Relaxed structures from a DFT study of Mn at the coincidence interface of Ru(0001) with O-terminated α-quartz SiO2(0001)

They can include metastable forms and reference structures, such as a clean host or a free molecule. Learned potentials proposed many of the starting structures, and made any amorphous part.

A periodic cell (MnO48Ru91Si20, net moment 4.6 μB), relaxed in r2SCAN with the first 25 atoms held:
160
Lattice="9.4652 2.342 0 -6.7608 7.0261 0 0.3336 -0.0335 25.4261" pbc="T T T"
Si 2.09 1.326 21.896
Si 6.592 3.058 21.914
Si 3.557 6.033 21.892
Si -1.089 5.077 21.99
O 6.552 4.449 22.728
O 3.452 4.636 22.679
O 1.813 2.608 22.83
O -4.709 7.048 22.891
O 6.249 1.89 23.028
O -1.665 6.231 23.013
O 3.222 7.204 22.991
O -0.812 3.856 23.058
Ru -3.401 7.061 24.588
Ru -0.599 7.055 24.646
Ru 7.449 2.318 24.739
Ru -0.624 2.4 24.715
Ru 2.076 2.408 24.726
Ru 4.856 2.367 24.683
Ru -1.95 4.682 24.677
Ru 0.694 4.678 24.705
Ru 3.458 4.68 24.659
Ru 6.185 4.686 24.655
Ru 2.101 7.044 24.679
Ru -5.979 7.071 24.673
Ru 4.692 7.06 24.674
Ru 1.762 0.835 1.286
Ru -2.32 3.181 1.297
Ru 0.401 3.178 1.32
Ru 3.115 3.183 1.301
Ru 5.806 3.205 1.313
Ru 8.521 3.179 1.292
Ru -3.661 5.54 1.259
Ru -0.961 5.543 1.283
Ru 1.751 5.522 1.274
Ru 4.461 5.527 1.276
Ru -2.301 7.862 1.275
Ru 0.399 7.865 1.324
Ru 3.086 7.874 1.306
Ru -0.956 2.41 3.439
Ru 1.761 2.41 3.424
Ru 4.452 2.41 3.424
Ru 7.166 2.419 3.436
Ru -2.317 4.756 3.413
Ru 0.406 4.759 3.419
Ru 3.106 4.753 3.432
Ru 5.797 4.762 3.428
Ru -6.361 7.102 3.43
Ru -3.652 7.096 3.417
Ru -0.957 7.096 3.424
Ru 1.75 7.085 3.426
Ru 4.46 7.093 3.415
Ru 1.759 0.853 5.561
Ru -2.307 3.199 5.558
Ru 0.402 3.198 5.564
Ru 3.107 3.196 5.562
Ru 5.807 3.196 5.571
Ru 8.514 3.194 5.56
Ru -3.657 5.541 5.556
Ru -0.953 5.539 5.554
Ru 1.752 5.537 5.562
Ru 4.456 5.541 5.562
Ru -2.304 7.878 5.562
Ru 0.397 7.878 5.556
Ru 3.105 7.878 5.566
Ru 0.405 0.087 7.687
Ru -0.949 2.423 7.69
Ru 1.755 2.422 7.69
Ru 4.464 2.417 7.708
Ru 7.153 2.417 7.692
Ru -2.297 4.767 7.692
Ru 0.39 4.761 7.695
Ru 3.113 4.762 7.703
Ru 5.801 4.752 7.691
Ru -3.652 7.106 7.696
Ru -0.958 7.105 7.703
Ru 1.746 7.109 7.691
Ru 4.46 7.093 7.682
Ru 1.773 0.863 9.827
Ru -2.308 3.188 9.79
Ru 0.396 3.193 9.83
Ru 3.107 3.217 9.835
Ru 8.501 3.212 9.809
Ru -3.654 5.543 9.813
Ru 1.757 5.548 9.803
Ru 4.444 5.532 9.848
Ru -0.958 5.565 9.848
Ru 0.384 7.887 9.839
Ru 3.112 7.886 9.777
Ru 5.816 3.189 9.858
Ru -2.3 7.879 9.868
Ru 0.34 0.048 11.79
Ru -2.329 4.672 11.833
Ru 0.407 4.809 11.825
Ru 1.752 7.091 11.823
Ru 4.438 7.161 11.836
Ru -0.916 2.428 11.864
Ru 1.761 2.45 11.855
Ru 4.395 2.434 11.855
Ru 7.224 2.437 11.892
Ru 3.045 4.76 11.913
Ru 5.821 4.8 11.893
Ru -3.675 7.027 11.883
Ru -1.008 7.13 12.002
O 0.707 6.283 13.425
O -3.014 3.509 13.606
O 2.148 9.146 13.598
O -4.434 5.747 13.701
O 3.605 2.287 13.752
O -0.546 2.392 13.818
O 2.462 4.587 14.042
O -1.559 7.225 13.994
Mn 4.437 4.208 14.24
Si -0.312 1.022 14.633
Si -3.688 4.619 14.581
Si 1.319 5.526 14.721
Si 4.523 1.399 14.756
O 1.143 1.089 15.347
O 5.55 2.647 15.274
O 4.663 6.032 15.417
O 0.098 4.839 15.528
O -2.592 5.139 15.619
O 8.121 3.073 15.842
O 2.079 6.532 15.751
O 3.652 1.027 16.061
Si 6.714 2.647 16.441
Si -1.235 4.82 16.44
Si 2.163 1.483 16.519
Si 3.485 6.383 16.521
O 2.131 3.068 16.874
O -0.049 8.19 17.039
O -1.385 3.362 17.117
O 3.903 7.74 17.231
O 6.352 3.737 17.568
O 3.445 5.172 17.563
O -1.181 5.914 17.619
O 1.858 0.763 17.919
Si 2.555 3.959 18.16
Si -0.66 7.297 18.239
Si -2.225 2.574 18.252
Si -5.394 6.377 18.497
O 1.271 4.557 18.945
O 6.154 5.864 18.956
O -1.855 8.062 18.979
O 3.437 3.159 19.215
O 2.63 8.94 19.19
O -1.167 1.987 19.314
O 0.509 7.024 19.307
O -4.289 5.851 19.539
Si 4.363 2.134 20.022
Si 1.184 5.763 20.035
Si -0.437 0.822 20.157
Si -3.547 4.562 20.162
O 2.657 6.143 20.547
O 0.961 1.344 20.745
O 5.575 2.983 20.664
O -2.093 4.913 20.757
O 3.536 1.382 21.175
O 8.069 2.701 21.355
O 0.348 5.392 21.353
O 5.054 6.308 21.36

A periodic cell (MnO48Ru91Si20, net moment 4.1 μB), relaxed in r2SCAN with the first 25 atoms held:
160
Lattice="9.4652 2.342 0 -6.7608 7.0261 0 0.3336 -0.0335 25.4261" pbc="T T T"
Si 2.09 1.326 21.896
Si 6.592 3.058 21.914
Si 3.557 6.033 21.892
Si -1.089 5.077 21.99
O 6.552 4.449 22.728
O 3.452 4.636 22.679
O 1.813 2.608 22.83
O -4.709 7.048 22.891
O 6.249 1.89 23.028
O -1.665 6.231 23.013
O 3.222 7.204 22.991
O -0.812 3.856 23.058
Ru -3.401 7.061 24.588
Ru -0.599 7.055 24.646
Ru 7.449 2.318 24.739
Ru -0.624 2.4 24.715
Ru 2.076 2.408 24.726
Ru 4.856 2.367 24.683
Ru -1.95 4.682 24.677
Ru 0.694 4.678 24.705
Ru 3.458 4.68 24.659
Ru 6.185 4.686 24.655
Ru 2.101 7.044 24.679
Ru -5.979 7.071 24.673
Ru 4.692 7.06 24.674
Ru 1.759 0.831 1.287
Ru -2.323 3.176 1.3
Ru 0.397 3.172 1.322
Ru 3.111 3.176 1.302
Ru 5.802 3.199 1.315
Ru 8.517 3.173 1.294
Ru -3.666 5.535 1.261
Ru -0.966 5.537 1.284
Ru 1.747 5.516 1.277
Ru 4.456 5.522 1.277
Ru -2.306 7.855 1.277
Ru 0.394 7.859 1.325
Ru 3.081 7.868 1.308
Ru -0.967 2.395 3.443
Ru 1.75 2.396 3.429
Ru 4.441 2.395 3.428
Ru 7.155 2.406 3.443
Ru -2.327 4.743 3.415
Ru 0.395 4.745 3.421
Ru 3.094 4.74 3.432
Ru 5.787 4.749 3.43
Ru -6.37 7.089 3.433
Ru -3.663 7.082 3.424
Ru -0.965 7.083 3.429
Ru 1.74 7.073 3.43
Ru 4.45 7.08 3.422
Ru 1.742 0.829 5.569
Ru -2.321 3.178 5.564
Ru 0.386 3.176 5.566
Ru 3.091 3.176 5.562
Ru 5.788 3.172 5.575
Ru 8.499 3.172 5.563
Ru -3.676 5.52 5.56
Ru -0.97 5.516 5.563
Ru 1.734 5.514 5.569
Ru 4.437 5.521 5.567
Ru -2.322 7.855 5.563
Ru 0.381 7.854 5.561
Ru 3.088 7.857 5.571
Ru -0.973 2.389 7.695
Ru 1.73 2.384 7.702
Ru 4.427 2.373 7.706
Ru 7.143 2.384 7.694
Ru -2.325 4.736 7.699
Ru 0.365 4.732 7.7
Ru 3.082 4.726 7.701
Ru 5.781 4.73 7.694
Ru -6.372 7.077 7.697
Ru -3.668 7.076 7.716
Ru -0.985 7.074 7.705
Ru 1.728 7.077 7.7
Ru 4.44 7.076 7.701
Ru 0.362 3.148 9.827
Ru 5.77 3.138 9.82
Ru -2.32 3.164 9.805
Ru 3.087 3.177 9.845
Ru 8.496 3.171 9.814
Ru 1.732 5.503 9.823
Ru 4.4 5.519 9.816
Ru 0.359 7.831 9.833
Ru 3.085 7.841 9.814
Ru 1.757 0.819 9.865
Ru -3.674 5.519 9.86
Ru -0.991 5.527 9.861
Ru -2.337 7.843 9.904
Ru 7.169 2.395 11.832
Ru 0.403 4.681 11.818
Ru 5.778 4.714 11.755
Ru -6.433 7.031 11.82
Ru 1.688 7.06 11.842
Ru -1.001 2.344 11.896
Ru 1.696 2.393 11.862
Ru 4.418 2.48 11.926
Ru -2.33 4.633 11.879
Ru 3.01 4.721 11.9
Ru 4.444 7.112 11.88
Ru -3.733 6.984 11.998
Ru -0.888 7.045 11.993
O -2.223 8.014 13.497
O 1.458 4.41 13.627
O 0.51 6.874 13.639
O -4.5 5.912 13.737
O 2.418 9.02 13.682
O 4.343 3.539 13.914
O -2.582 4.141 13.864
O -1.215 2.036 14.003
Mn 6.201 4.54 14.209
Si 1.002 5.649 14.599
Si -0.284 0.897 14.692
Si 4.597 2.128 14.684
Si -3.639 4.995 14.73
O 1.189 1.461 15.086
O 6.11 2.457 15.242
O 4.911 6.138 15.438
O 2.261 6.182 15.455
O -0.17 5.214 15.621
O 3.648 1.749 15.911
O -2.782 5.7 15.905
O 8.546 2.743 16.112
Si 2.106 1.608 16.409
Si 3.563 6.118 16.381
Si 7.047 2.437 16.584
Si -1.434 5.086 16.599
O -1.632 3.526 17.003
O 1.704 2.939 17.224
O 0.103 8.021 17.232
O 3.547 4.776 17.269
O -4.776 7.401 17.419
O 3.617 7.38 17.356
O 6.569 3.634 17.557
O -1.273 5.936 17.958
Si -2.198 2.606 18.217
Si 2.464 3.986 18.186
Si -5.425 6.242 18.328
Si -0.739 7.369 18.449
O 1.317 4.947 18.799
O 4.802 1.288 18.873
O 6.131 5.762 19.004
O 2.671 9.075 19.045
O -1.021 2.144 19.221
O 3.243 3.298 19.407
O -4.313 5.795 19.418
O 0.281 7.195 19.68
Si -0.403 0.905 20.071
Si 4.278 2.254 20.06
Si -3.559 4.554 20.137
Si 1.149 5.902 20.099
O 2.625 6.266 20.591
O 0.984 1.355 20.727
O 5.517 3.045 20.706
O -2.12 4.945 20.761
O 3.542 1.368 21.18
O 8.035 2.775 21.22
O 0.375 5.259 21.348
O 5.043 6.321 21.346

A periodic cell (MnO48Ru90Si20, net moment 3 μB), relaxed in r2SCAN with the first 25 atoms held:
159
Lattice="9.4652 2.342 0 -6.7608 7.0261 0 0.3336 -0.0335 25.4261" pbc="T T T"
Si 2.09 1.326 21.896
Si 6.592 3.058 21.914
Si 3.557 6.033 21.892
Si -1.089 5.077 21.99
O 6.552 4.449 22.728
O 3.452 4.636 22.679
O 1.813 2.608 22.83
O -4.709 7.048 22.891
O 6.249 1.89 23.028
O -1.665 6.231 23.013
O 3.222 7.204 22.991
O -0.812 3.856 23.058
Ru -3.401 7.061 24.588
Ru -0.599 7.055 24.646
Ru 7.449 2.318 24.739
Ru -0.624 2.4 24.715
Ru 2.076 2.408 24.726
Ru 4.856 2.367 24.683
Ru -1.95 4.682 24.677
Ru 0.694 4.678 24.705
Ru 3.458 4.68 24.659
Ru 6.185 4.686 24.655
Ru 2.101 7.044 24.679
Ru -5.979 7.071 24.673
Ru 4.692 7.06 24.674
Ru 1.76 0.833 1.285
Ru -2.321 3.178 1.302
Ru 0.399 3.176 1.324
Ru 3.113 3.179 1.306
Ru 5.803 3.202 1.318
Ru 8.519 3.176 1.297
Ru -3.664 5.54 1.262
Ru -0.965 5.541 1.288
Ru 1.75 5.519 1.28
Ru 4.458 5.525 1.28
Ru -2.305 7.857 1.275
Ru 0.397 7.863 1.327
Ru 3.084 7.871 1.311
Ru -0.961 2.404 3.446
Ru 1.757 2.402 3.43
Ru 4.445 2.401 3.43
Ru 7.161 2.411 3.444
Ru 3.099 4.745 3.439
Ru -2.322 4.751 3.416
Ru 0.399 4.753 3.427
Ru 5.791 4.756 3.433
Ru -6.364 7.095 3.434
Ru -3.657 7.09 3.443
Ru -0.962 7.09 3.43
Ru 1.745 7.081 3.435
Ru 4.454 7.087 3.424
Ru 1.75 0.842 5.577
Ru -2.316 3.187 5.564
Ru 0.392 3.188 5.572
Ru 3.098 3.186 5.587
Ru 5.797 3.188 5.58
Ru 8.505 3.183 5.567
Ru -3.667 5.53 5.568
Ru -0.964 5.531 5.582
Ru 1.744 5.526 5.576
Ru 4.446 5.529 5.572
Ru -2.314 7.869 5.574
Ru 0.39 7.867 5.567
Ru 3.098 7.869 5.592
Ru 0.398 0.068 7.701
Ru -0.965 2.408 7.703
Ru 1.744 2.4 7.7
Ru 4.45 2.4 7.72
Ru 7.145 2.407 7.709
Ru 3.102 4.747 7.724
Ru 5.792 4.739 7.713
Ru -2.31 4.75 7.702
Ru 0.379 4.753 7.708
Ru -3.662 7.091 7.732
Ru -0.976 7.1 7.715
Ru 1.738 7.098 7.713
Ru 4.447 7.085 7.701
Ru 1.786 0.836 9.847
Ru -2.324 3.173 9.82
Ru 0.372 3.177 9.813
Ru 8.496 3.201 9.811
Ru -3.663 5.544 9.839
Ru 1.758 5.529 9.827
Ru 0.366 7.864 9.849
Ru 3.109 7.862 9.819
Ru 3.108 3.188 9.859
Ru 5.79 3.168 9.884
Ru 4.436 5.519 9.861
Ru -0.98 5.564 9.855
Ru -2.336 7.85 9.893
Ru 0.328 0.047 11.805
Ru 0.415 4.716 11.804
Ru 1.697 7.107 11.845
Ru -0.939 2.416 11.869
Ru 1.712 2.432 11.853
Ru 7.249 2.422 11.89
Ru 4.434 2.522 11.947
Ru -2.311 4.661 11.862
Ru 3.026 4.733 11.933
Ru 5.807 4.806 11.899
Ru 4.427 7.134 11.869
Ru -0.852 7.049 12.01
Mn -3.723 6.983 12.408
O -2.23 7.977 13.433
O 8.87 2.187 13.59
O -3.056 3.627 13.556
O 1.531 4.509 13.566
O 0.485 6.906 13.653
O -0.772 2.422 13.839
O 3.965 3.355 13.784
O -4.543 5.734 13.766
Si -0.308 1.088 14.612
Si -3.701 4.644 14.648
Si 1.084 5.711 14.591
Si 4.519 2.119 14.658
O 1.25 1.287 15.042
O 5.994 2.503 15.159
O 2.334 6.347 15.38
O -2.522 5.397 15.455
O 0.064 5.104 15.674
O 4.898 6.132 15.701
O 3.654 1.587 15.905
O 8.411 3.03 15.994
Si 2.122 1.354 16.4
Si 6.936 2.595 16.468
Si -1.325 5.008 16.475
Si 3.484 6.046 16.466
O -1.525 3.522 17.063
O 3.277 4.578 17.092
O -4.773 7.009 17.226
O 0.128 8.17 17.156
O 1.675 2.563 17.381
O 6.469 3.715 17.536
O -1.338 6.051 17.703
O 3.433 7.105 17.672
Si -2.229 2.631 18.215
Si 2.373 3.787 18.175
Si -0.7 7.399 18.307
Si -5.487 6.109 18.364
O 1.241 4.733 18.844
O 4.849 1.255 18.883
O 6.106 5.832 18.972
O 2.669 9.143 19.009
O -1.115 2.144 19.281
O 3.296 3.278 19.382
O -4.366 5.819 19.5
O 0.344 7.093 19.494
Si 4.305 2.225 20.049
Si 1.154 5.82 20.048
Si -0.423 0.921 20.08
Si -3.571 4.568 20.152
O 2.624 6.2 20.573
O 0.963 1.375 20.746
O 5.522 3.038 20.711
O -2.122 4.946 20.764
O 3.54 1.361 21.174
O 8.042 2.747 21.242
O 0.364 5.309 21.355
O 5.051 6.31 21.368

A periodic cell (MnO48Ru91Si20, net moment 3.8 μB), relaxed in r2SCAN with the first 25 atoms held:
160
Lattice="9.4652 2.342 0 -6.7608 7.0261 0 0.3336 -0.0335 25.4261" pbc="T T T"
Si 2.09 1.326 21.896
Si 6.592 3.058 21.914
Si 3.557 6.033 21.892
Si -1.089 5.077 21.99
O 6.552 4.449 22.728
O 3.452 4.636 22.679
O 1.813 2.608 22.83
O -4.709 7.048 22.891
O 6.249 1.89 23.028
O -1.665 6.231 23.013
O 3.222 7.204 22.991
O -0.812 3.856 23.058
Ru -3.401 7.061 24.588
Ru -0.599 7.055 24.646
Ru 7.449 2.318 24.739
Ru -0.624 2.4 24.715
Ru 2.076 2.408 24.726
Ru 4.856 2.367 24.683
Ru -1.95 4.682 24.677
Ru 0.694 4.678 24.705
Ru 3.458 4.68 24.659
Ru 6.185 4.686 24.655
Ru 2.101 7.044 24.679
Ru -5.979 7.071 24.673
Ru 4.692 7.06 24.674
Ru 1.772 0.839 1.285
Ru -2.311 3.186 1.295
Ru 0.41 3.183 1.319
Ru 3.124 3.187 1.299
Ru 5.816 3.21 1.312
Ru 8.531 3.183 1.29
Ru -3.651 5.545 1.257
Ru -0.951 5.548 1.28
Ru 1.76 5.526 1.273
Ru 4.468 5.532 1.275
Ru -2.292 7.866 1.272
Ru 0.408 7.87 1.32
Ru 3.096 7.879 1.305
Ru -0.936 2.42 3.435
Ru 1.782 2.421 3.42
Ru 4.473 2.42 3.416
Ru 7.19 2.429 3.432
Ru -2.296 4.768 3.405
Ru 0.427 4.769 3.413
Ru 3.127 4.767 3.427
Ru 5.82 4.774 3.422
Ru -6.339 7.113 3.429
Ru -3.629 7.105 3.411
Ru -0.935 7.107 3.427
Ru 1.772 7.096 3.425
Ru 4.481 7.105 3.417
Ru 3.141 3.214 5.55
Ru 1.794 0.87 5.557
Ru -2.269 3.22 5.553
Ru 0.436 3.217 5.555
Ru 5.844 3.216 5.568
Ru 8.551 3.215 5.553
Ru -3.617 5.558 5.56
Ru -0.919 5.556 5.553
Ru 1.786 5.555 5.566
Ru 4.492 5.562 5.557
Ru -2.267 7.894 5.553
Ru 0.432 7.897 5.552
Ru 3.139 7.896 5.563
Ru 0.46 0.108 7.687
Ru 1.784 2.443 7.672
Ru 4.526 2.443 7.673
Ru 7.207 2.447 7.678
Ru -0.898 2.457 7.696
Ru -2.24 4.792 7.705
Ru 0.432 4.786 7.693
Ru 3.154 4.792 7.685
Ru 5.867 4.785 7.681
Ru -3.599 7.126 7.688
Ru -0.906 7.113 7.705
Ru 1.789 7.133 7.684
Ru 4.513 7.134 7.684
Ru 3.161 3.206 9.741
Ru 1.837 0.886 9.815
Ru -2.234 3.228 9.828
Ru 0.466 3.225 9.84
Ru 5.88 3.227 9.823
Ru 8.574 3.247 9.798
Ru -3.58 5.577 9.823
Ru 1.801 5.577 9.808
Ru 4.529 5.571 9.797
Ru -2.222 7.908 9.825
Ru 0.414 7.918 9.803
Ru 3.159 7.912 9.794
Ru -0.892 5.597 9.922
Ru 0.435 0.096 11.785
Ru 4.482 2.515 11.817
Ru 7.293 2.465 11.845
Ru 3.216 4.78 11.764
Ru 1.778 7.186 11.813
Ru 4.503 7.178 11.822
Ru -0.86 2.441 11.88
Ru 1.901 2.455 11.855
Ru -2.281 4.715 11.9
Ru 0.558 4.768 11.883
Ru 5.894 4.843 11.876
Ru -3.52 7.132 11.852
Ru -0.914 7.122 12.199
O 1.989 9.074 13.46
O 3.304 2.653 13.611
O -3.129 3.458 13.689
O -2.453 7.281 13.694
O -0.878 2.295 13.837
O 1.359 4.828 13.863
Mn 2.918 6.034 13.865
O 4.3 7.395 13.926
O 0.156 7.128 13.961
Si -0.593 0.903 14.578
Si 4.086 1.621 14.605
Si 5.416 6.542 14.768
Si 0.564 5.868 14.852
O 0.901 1.013 15.163
O 5.411 2.395 15.156
O 4.356 5.556 15.605
O -0.523 5.086 15.69
O 7.927 2.794 15.804
O -3.171 5.028 15.817
O 1.883 6.343 15.785
O 3.315 1.208 15.968
Si 6.475 2.404 16.371
Si 1.806 0.967 16.475
Si -1.792 4.81 16.627
Si 3.114 5.707 16.68
O -1.703 3.288 17.132
O 2.698 4.248 17.14
O -0.299 7.965 17.062
O -5.126 6.563 17.164
O 6.205 3.514 17.53
O 1.415 2.073 17.597
O -1.732 5.872 17.834
O 3.494 6.626 17.915
Si 2.298 3.214 18.314
Si 7.099 4.663 18.251
Si -0.679 7.011 18.308
Si 3.91 8.087 18.47
O 0.683 6.318 18.82
O 3.658 2.601 18.895
O -1.161 1.752 19.149
O 6.09 5.544 19.14
O 2.652 8.757 19.217
O -4.275 5.636 19.446
O 1.469 3.951 19.485
O -1.333 7.799 19.53
Si -0.407 0.694 20.108
Si 4.512 1.966 20.096
Si 1.272 5.456 20.05
Si -3.522 4.412 20.192
O 2.668 6.085 20.543
O 0.971 1.261 20.718
O 5.5 3.073 20.721
O -2.065 4.811 20.746
O 3.546 1.36 21.215
O 8.044 2.666 21.305
O 0.318 5.496 21.34
O 5.069 6.335 21.45

A periodic cell (O48Ru91Si20), relaxed in r2SCAN with the first 25 atoms held:
159
Lattice="9.4652 2.342 0 -6.7608 7.0261 0 0.3336 -0.0335 25.4261" pbc="T T T"
Si 2.09 1.326 21.896
Si 6.592 3.058 21.914
Si 3.557 6.033 21.892
Si -1.089 5.077 21.99
O 6.552 4.449 22.728
O 3.452 4.636 22.679
O 1.813 2.608 22.83
O -4.709 7.048 22.891
O 6.249 1.89 23.028
O -1.665 6.231 23.013
O 3.222 7.204 22.991
O -0.812 3.856 23.058
Ru -3.401 7.061 24.588
Ru -0.599 7.055 24.646
Ru 7.449 2.318 24.739
Ru -0.624 2.4 24.715
Ru 2.076 2.408 24.726
Ru 4.856 2.367 24.683
Ru -1.95 4.682 24.677
Ru 0.694 4.678 24.705
Ru 3.458 4.68 24.659
Ru 6.185 4.686 24.655
Ru 2.101 7.044 24.679
Ru -5.979 7.071 24.673
Ru 4.692 7.06 24.674
Ru 1.762 0.838 1.29
Ru -2.319 3.184 1.301
Ru 0.401 3.182 1.324
Ru 3.116 3.186 1.305
Ru 5.807 3.208 1.316
Ru 8.523 3.181 1.297
Ru -3.661 5.544 1.265
Ru -0.961 5.547 1.285
Ru 1.751 5.525 1.279
Ru 4.461 5.531 1.28
Ru -2.3 7.865 1.277
Ru 0.399 7.869 1.327
Ru 3.087 7.877 1.309
Ru 0.401 0.084 3.44
Ru -0.956 2.417 3.446
Ru 1.762 2.417 3.431
Ru 4.453 2.416 3.429
Ru 7.167 2.426 3.443
Ru -2.317 4.764 3.418
Ru 0.406 4.766 3.425
Ru 3.105 4.762 3.437
Ru 5.798 4.77 3.434
Ru -3.65 7.102 3.423
Ru -0.956 7.103 3.437
Ru 1.75 7.094 3.434
Ru 4.46 7.101 3.427
Ru 1.76 0.865 5.573
Ru -2.306 3.212 5.567
Ru 0.403 3.21 5.573
Ru 3.106 3.21 5.566
Ru 5.809 3.21 5.586
Ru 8.518 3.208 5.566
Ru -0.954 5.549 5.569
Ru 1.751 5.548 5.576
Ru -3.655 5.553 5.574
Ru 4.456 5.556 5.569
Ru -2.303 7.888 5.569
Ru 0.398 7.89 5.568
Ru 3.107 7.891 5.577
Ru 0.415 0.099 7.711
Ru -0.95 2.442 7.708
Ru 1.752 2.431 7.703
Ru 4.465 2.438 7.703
Ru 7.16 2.437 7.694
Ru -2.296 4.781 7.72
Ru 0.387 4.778 7.712
Ru 3.11 4.787 7.712
Ru 5.806 4.777 7.707
Ru -3.648 7.117 7.713
Ru -0.956 7.117 7.724
Ru 1.746 7.124 7.705
Ru 4.461 7.115 7.711
Ru -2.308 3.21 9.84
Ru 0.4 3.197 9.841
Ru 3.11 3.233 9.824
Ru 5.821 3.205 9.833
Ru 8.512 3.23 9.819
Ru 1.752 5.566 9.828
Ru 0.38 7.902 9.833
Ru 3.106 7.893 9.816
Ru 1.787 0.867 9.856
Ru -3.656 5.562 9.859
Ru -0.971 5.584 9.897
Ru 4.452 5.554 9.86
Ru -2.288 7.903 9.856
Ru 0.351 0.067 11.818
Ru 4.418 2.507 11.846
Ru 0.449 4.734 11.834
Ru 1.682 7.135 11.847
Ru -0.929 2.433 11.886
Ru 1.813 2.442 11.877
Ru 7.232 2.46 11.883
Ru -2.364 4.685 11.913
Ru 3.023 4.79 11.9
Ru 5.819 4.816 11.895
Ru -3.564 7.112 11.907
Ru 4.419 7.178 11.884
Ru -0.951 7.106 12.134
O 8.695 2.165 13.504
O -3.154 3.484 13.6
O 1.563 4.578 13.616
O 0.49 6.937 13.632
O 3.489 2.581 13.654
O -2.282 7.222 13.72
O -0.839 2.394 13.837
O 4.409 7.595 13.84
Si -0.507 1.013 14.598
Si 4.269 1.556 14.647
Si 0.912 5.695 14.625
Si 5.403 6.645 14.688
O 1.027 1.102 15.083
O 5.627 2.288 15.161
O -0.351 5.088 15.418
O -3.003 5.095 15.613
O 4.557 5.642 15.641
O 1.997 6.264 15.67
O 8.083 2.934 15.877
O 3.44 1.18 15.976
Si 1.899 0.998 16.427
Si 6.631 2.493 16.416
Si -1.616 4.888 16.402
Si 3.235 5.734 16.566
O -1.567 3.416 17.075
O 2.879 4.267 17.105
O -5.093 6.6 17.11
O -0.061 8.127 17.21
O 1.502 2.128 17.519
O 6.266 3.672 17.464
O -1.584 6.003 17.571
O 3.461 6.68 17.847
Si 7.184 4.807 18.179
Si 2.411 3.245 18.251
Si -0.589 7.053 18.279
Si 3.896 8.123 18.407
O 0.702 6.277 18.83
O 3.725 2.549 18.854
O -1.123 1.85 19.127
O 6.15 5.65 19.075
O 2.649 8.83 19.153
O -4.313 5.681 19.432
O 1.585 3.944 19.453
O -1.33 7.728 19.534
Si 1.3 5.422 20.041
Si -0.409 0.748 20.067
Si 4.532 1.918 20.083
Si -3.537 4.466 20.164
O 2.657 6.111 20.561
O 0.962 1.275 20.732
O 5.494 3.041 20.73
O -2.095 4.872 20.762
O 3.543 1.349 21.21
O 8.037 2.704 21.267
O 0.334 5.417 21.331
O 5.063 6.325 21.416
